Relaxed crystal structures

Zr3TaC4 (Pm-3m), relaxed in r2SCAN:
{"group": "Pm-3m", "cell": {"a": 4.64}, "sites": [["Ta", "1a", 0, 0, 0], ["Zr", "3c", 0, 0.5, 0.5], ["C", "1b", 0.5, 0.5, 0.5], ["C", "3d", 0.5, 0, 0]]}

Zr4Co2C (Fd-3m), relaxed in r2SCAN:
{"group": "Fd-3m", "origin": 2, "cell": {"a": 12.277}, "sites": [["Zr", "48f", 0.3113, 0.125, 0.125], ["Zr", "16d", 0.5, 0.5, 0.5], ["Co", "32e", 0.2922, 0.2922, 0.2922], ["C", "16c", 0, 0, 0]]}

Zr2CS (R-3m), relaxed in r2SCAN:
{"group": "R-3m", "cell": {"a": 3.452, "c": 18.19}, "sites": [["Zr", "6c", 0, 0, 0.2676], ["C", "3a", 0, 0, 0], ["S", "3b", 0, 0, 0.5]]}
